Relaxed crystal structures

PmIrSi2 (Cmcm), relaxed in r2SCAN:
{"group": "Cmcm", "cell": {"a": 4.229, "b": 16.721, "c": 4.202}, "sites": [["Pm", "4c", 0, 0.1057, 0.25], ["Ir", "4c", 0, 0.3215, 0.25], ["Si", "4c", 0, 0.4614, 0.25], ["Si", "4c", 0, 0.7498, 0.25]]}

TmCoGe2 (Cmcm), relaxed in r2SCAN:
{"group": "Cmcm", "cell": {"a": 4.06, "b": 16.468, "c": 4.076}, "sites": [["Tm", "4c", 0, 0.111, 0.25], ["Co", "4c", 0, 0.3206, 0.25], ["Ge", "4c", 0, 0.4557, 0.25], ["Ge", "4c", 0, 0.7493, 0.25]]}

DyCoSi2 (Cmcm), relaxed in r2SCAN:
{"group": "Cmcm", "cell": {"a": 4.007, "b": 16.175, "c": 3.949}, "sites": [["Dy", "4c", 0, 0.1088, 0.25], ["Co", "4c", 0, 0.3209, 0.25], ["Si", "4c", 0, 0.4569, 0.25], ["Si", "4c", 0, 0.7501, 0.25]]}

PrNiSi2 (Cmcm), relaxed in r2SCAN:
{"group": "Cmcm", "cell": {"a": 4.173, "b": 16.465, "c": 4.065}, "sites": [["Pr", "4c", 0, 0.107, 0.25], ["Ni", "4c", 0, 0.3179, 0.25], ["Si", "4c", 0, 0.4588, 0.25], ["Si", "4c", 0, 0.75, 0.25]]}

PrNiSn2 (Cmcm), relaxed in r2SCAN:
{"group": "Cmcm", "cell": {"a": 4.482, "b": 18.187, "c": 4.521}, "sites": [["Pr", "4c", 0, 0.109, 0.25], ["Ni", "4c", 0, 0.3174, 0.25], ["Sn", "4c", 0, 0.4528, 0.25], ["Sn", "4c", 0, 0.7494, 0.25]]}
